Relaxed surfaces of CuRhSb2Zn2 (I-42d)

Miller indices refer to the conventional cell with roughly a = 6.0 Å, c = 11.9 Å. A slab's termination, or an adsorbate's site, needn't be the most stable one. Unless it was free, the lattice is the bulk crystal's, which may come from another functional.

A (211) slab with H added as an adsorbate (Cu6HRh6Sb12Zn12), relaxed in RPBE with the first 19 atoms held:
37
Lattice="7.5975 0 0 0.0472 11.5847 0 0 0 22.1092" pbc="T T F"
Sb 6.445 4.996 6.441
Zn 0.675 8.828 6.432
Zn 2.536 10.765 6.384
Cu 7.619 11.402 6.634
Sb 5.07 0.77 6.824
Cu 1.075 6.177 7.296
Rh 6.34 7.457 7.352
Sb 3.766 8.245 7.509
Zn 7.521 2.399 7.731
Rh 5.086 3.277 7.947
Sb 2.547 4.15 8.276
Zn 6.382 9.917 8.29
Cu 3.846 10.759 8.62
Sb 1.275 -0.001 8.946
Zn 5.1 5.79 8.941
Cu 2.564 6.623 9.294
Zn 3.803 1.673 9.624
Sb 0.041 7.44 9.638
Rh 1.282 2.486 9.969
Zn 2.57 9.082 10.139
Sb 6.35 3.371 10.307
Rh 0.073 9.909 10.693
Zn 1.252 4.983 10.871
Sb 5.186 10.829 10.94
Zn 7.555 0.814 11.516
Cu 6.396 5.778 11.497
Sb 3.759 6.61 11.715
Cu 5.012 1.69 11.92
Zn 6.222 8.238 12.179
Rh 3.818 9.153 12.366
Sb 2.383 2.331 12.456
Zn 4.754 4.105 12.677
Sb 1.264 9.23 13.036
Zn 3.267 11.467 13.145
Rh 2.301 4.817 13.151
Sb 0.265 6.383 13.708
H 1.181 4.073 14.031
